Relaxed surfaces of FeGeAl2 (P42/mnm)

Miller indices refer to the conventional cell with roughly a = 6.2 Å, c = 6.4 Å. A slab's termination, or an adsorbate's site, needn't be the most stable one. Unless it was free, the lattice is the bulk crystal's, which may come from another functional.

A (001) slab (32 Al, 16 Fe and 16 Ge atoms, net moment 8 μB), relaxed in r2SCAN with the first 24 atoms held:
64
Lattice="6.0645 0 0 0 12.1291 0 0 0 27.6359" pbc="T T F"
Ge 3.032 0 12.247
Fe 0.967 0.967 12.247
Ge 0 3.032 12.247
Fe 5.097 5.097 12.247
Ge 3.032 6.065 12.247
Fe 0.967 7.032 12.247
Ge 0 9.097 12.247
Fe 5.097 11.162 12.247
Al 5.099 0.965 13.818
Al 0.965 5.099 13.818
Al 5.099 7.03 13.818
Al 0.965 11.164 13.818
Al 2.067 2.067 14.051
Al 3.997 3.997 14.051
Al 2.067 8.132 14.051
Al 3.997 10.062 14.051
Ge 3.032 0 15.621
Fe 4 2.065 15.621
Ge 0 3.032 15.621
Fe 2.065 4 15.621
Ge 3.032 6.065 15.621
Fe 4 8.129 15.621
Ge 0 9.097 15.621
Fe 2.065 10.064 15.621
Al 2.067 2.014 7.434
Al 4.051 3.998 7.434
Al 2.067 8.078 7.434
Al 4.051 10.062 7.434
Al 0.207 5.857 8.018
Al 0.207 11.922 8.018
Ge 0.019 2.921 8.587
Ge 3.143 6.046 8.587
Ge 0.019 8.985 8.587
Ge 3.143 12.11 8.587
Fe 4.011 2.054 8.925
Fe 2.005 4.059 8.871
Fe 4.011 8.119 8.925
Fe 2.005 10.124 8.871
Al 2.056 2.08 10.409
Al 3.985 4.009 10.409
Al 2.056 8.144 10.409
Al 3.985 10.073 10.409
Al 5.142 0.922 10.633
Al 5.142 6.987 10.633
Al 0.968 5.097 10.689
Al 0.968 11.162 10.689
Al 2.093 2.092 17.195
Al 3.972 3.972 17.195
Al 2.093 8.157 17.195
Al 3.972 10.037 17.195
Al 5.087 0.977 17.5
Al 0.977 5.088 17.5
Al 5.087 7.042 17.5
Al 0.977 11.152 17.5
Fe 1.015 1.015 18.861
Fe 5.049 5.049 18.861
Fe 1.015 7.08 18.861
Fe 5.049 11.114 18.861
Ge 3.032 0 19.159
Ge 0 3.032 19.159
Ge 3.032 6.064 19.159
Ge 0 9.097 19.159
Al 0.001 -0.001 20.581
Al 0.001 6.064 20.581

A (112) slab (32 Al, 16 Fe and 16 Ge atoms, net moment 18.8 μB), relaxed in r2SCAN with the first 28 atoms held:
64
Lattice="8.5766 0 0 0 10.9129 0 0 0 24.3562" pbc="T T F"
Al 0 8.303 10.112
Al 4.288 2.99 10.295
Fe 0 10.64 10.568
Al 1.365 1.774 10.956
Al 7.212 1.774 10.956
Ge 2.144 4.574 11.047
Ge 6.432 4.574 11.047
Ge 2.144 10.03 11.047
Ge 6.432 10.03 11.047
Al 2.923 7.374 11.139
Al 5.653 7.374 11.139
Fe 4.288 9.42 11.527
Al 0 6.157 11.8
Al 4.288 0.845 11.983
Fe 2.92 2.889 12.373
Fe 5.656 2.889 12.373
Al 4.288 4.933 12.764
Al 0 10.533 12.947
Fe 4.288 7.27 13.219
Al 2.923 9.316 13.608
Al 5.653 9.316 13.608
Ge 2.144 1.204 13.699
Ge 6.432 1.204 13.699
Ge 2.144 6.66 13.699
Ge 6.432 6.66 13.699
Al 1.365 4.004 13.791
Al 7.212 4.004 13.791
Fe 0 6.05 14.179
Fe 3.081 9.678 7.1
Fe 5.496 9.678 7.1
Al 4.288 0.849 7.691
Al 0 6.609 7.727
Fe 4.288 3.224 7.982
Ge 2.082 2.497 8.055
Ge 6.494 2.497 8.055
Ge 2.174 7.831 8.156
Ge 6.403 7.831 8.156
Al 2.924 5.092 8.435
Al 5.652 5.092 8.435
Al 1.405 10.789 8.519
Al 7.172 10.789 8.519
Fe 0 1.898 8.872
Al 0 4.24 9.213
Al 4.288 9.394 9.205
Fe 1.367 6.257 9.764
Fe 7.21 6.257 9.764
Al 4.288 2.78 14.445
Al 0 8.36 14.727
Fe 1.335 10.448 14.977
Fe 7.241 10.448 14.977
Al 0 1.548 15.596
Al 4.288 7.365 15.684
Fe 0 3.927 15.911
Al 1.51 5.885 16.176
Al 7.067 5.885 16.176
Al 2.926 0.669 16.283
Al 5.651 0.669 16.283
Al 4.288 4.88 16.45
Ge 2.18 8.719 16.487
Ge 6.396 8.719 16.487
Fe 4.288 2.531 16.83
Ge 2.063 3.288 16.76
Ge 6.513 3.288 16.76
Al 0 9.93 17.041
